Relaxed structures: F-43m GaAs(110) on I-42d CuInSe2(110)

2 cells of GaAs(110) on 1 of CuInSe2(110), with [1-1-2] along [1-11]; the film is strained by +2.8% and +2.4% in the plane and −1.3% along its normal. The learned potential PET-MAD placed the film on the substrate, for up to three pairs of terminations. DFT then relaxed up to 6 Å on each side of the interface, with the rest of the substrate held and the rest of the film rigid, and the same atoms of each slab alone.

The interface (24 As, 11 Cu, 24 Ga, 11 In and 22 Se atoms), relaxed in r2SCAN+rVV10:
92
Lattice="7.1032 0 0 -2.3901 6.689 0 0 0 57.6" pbc="T T F"
Se 2.552 0.927 6.508
Se 4.715 4.078 6.675
Cu 2.667 3.074 7.396
In -1.908 6.515 7.379
Cu 3.309 0.126 8.617
Se 1.193 4.343 8.72
In 5.916 3.265 8.822
Se 5.732 0.689 8.952
Se 2.285 0.762 10.721
In 2.359 3.377 10.844
Cu 4.705 6.684 10.828
Se 4.801 4.273 10.978
Se 5.988 0.937 12.769
In 3.552 0 12.892
Cu -1.195 3.345 12.892
Se 1.099 4.08 13.016
Se 4.65 4.08 14.815
In 0 0 14.938
Cu 2.357 3.345 14.938
Se 2.436 0.937 15.062
Se 1.241 4.282 16.86
Cu 3.552 0 16.984
In -1.195 3.345 16.984
Se 5.845 0.735 17.107
Se 2.294 0.735 18.906
Cu 0 0 19.029
In 2.357 3.345 19.029
Se 4.793 4.282 19.153
Se 5.988 0.937 20.952
In 3.552 0 21.075
Cu -1.195 3.345 21.075
Se 1.099 4.08 21.199
Se 4.646 4.081 22.994
In 0.008 0.005 23.11
Cu 2.358 3.329 23.109
Se 2.445 0.93 23.254
Se 1.247 4.292 25.016
In -1.172 3.328 25.131
Cu 3.544 0.011 25.203
Se 5.851 0.732 25.276
Se 2.321 0.751 27.139
In 2.235 3.357 27.248
Cu -0.013 0.138 27.279
Se 4.716 4.358 27.254
As 5.821 0.932 29.09
Ga 3.488 0.176 29.24
Ga 5.788 3.367 29.309
As 0.963 4.367 29.285
Ga 6.916 0.175 31.135
As 2.175 0.995 31.159
Ga 2.209 3.476 31.212
As 4.531 4.359 31.173
Ga 3.391 0.157 33.138
As 5.738 0.998 33.142
Ga 5.743 3.49 33.143
As 0.983 4.349 33.156
Ga 6.94 0.15 35.115
As 2.183 1 35.115
Ga 2.193 3.494 35.115
As 4.539 4.345 35.115
Ga 3.388 0.15 37.088
As 5.735 1 37.088
Ga 5.745 3.494 37.088
As 0.988 4.345 37.088
Ga 6.94 0.15 39.06
As 2.183 1 39.06
Ga 2.193 3.494 39.06
As 4.539 4.345 39.06
Ga 3.388 0.15 41.032
As 5.735 1 41.032
Ga 5.745 3.494 41.032
As 0.988 4.345 41.032
Ga 6.94 0.15 43.005
As 2.183 1 43.005
Ga 2.193 3.494 43.005
As 4.539 4.345 43.005
Ga 3.388 0.15 44.977
As 5.735 1 44.977
Ga 5.745 3.494 44.977
As 0.988 4.345 44.977
Ga 6.948 0.144 46.938
Ga 2.202 3.489 46.938
As 2.2 0.987 46.96
As 4.557 4.332 46.96
As 5.722 1.007 48.917
As 0.975 4.352 48.917
Ga 3.38 0.155 48.995
Ga 5.736 3.5 48.995
Ga 2.522 3.253 50.439
Ga -2.224 6.597 50.439
As 2.311 0.902 51.097
As 4.667 4.246 51.097

The strained slab of F-43m GaAs(110) alone (24 As and 24 Ga atoms), relaxed in r2SCAN+rVV10:
48
Lattice="7.1032 0 0 -2.3901 6.689 0 0 0 35.84" pbc="T T F"
As 5.859 0.903 6.869
As 1.113 4.248 6.869
Ga -1.031 3.257 7.521
Ga 1.325 6.601 7.521
Ga 6.93 0.157 8.971
As 2.17 1.007 9.045
Ga 2.183 3.502 8.971
As 4.526 4.352 9.045
Ga 3.397 0.148 11.026
As 5.754 0.989 11.005
Ga 5.754 3.492 11.026
As 1.007 4.333 11.005
Ga 6.94 0.153 12.989
As 2.183 1.004 12.989
Ga 2.194 3.498 12.989
As 4.54 4.348 12.989
Ga 3.389 0.153 14.962
As 5.735 1.004 14.962
Ga 5.745 3.498 14.962
As 0.988 4.348 14.962
Ga 6.94 0.153 16.934
As 2.183 1.004 16.934
Ga 2.194 3.498 16.934
As 4.54 4.348 16.934
Ga 3.389 0.153 18.907
As 5.735 1.004 18.906
Ga 5.745 3.498 18.907
As 0.988 4.348 18.906
Ga 6.94 0.153 20.879
As 2.183 1.004 20.879
Ga 2.194 3.498 20.879
As 4.54 4.348 20.879
Ga 3.389 0.153 22.851
As 5.735 1.004 22.851
Ga 5.745 3.498 22.851
As 0.988 4.348 22.851
Ga 6.949 0.147 24.812
As 2.201 0.991 24.834
Ga 2.202 3.492 24.812
As 4.557 4.335 24.834
As 5.722 1.01 26.791
As 0.975 4.355 26.791
Ga 3.38 0.159 26.869
Ga 5.737 3.503 26.869
Ga 2.523 3.256 28.313
Ga -2.224 6.601 28.313
As 2.311 0.905 28.971
As 4.667 4.25 28.971
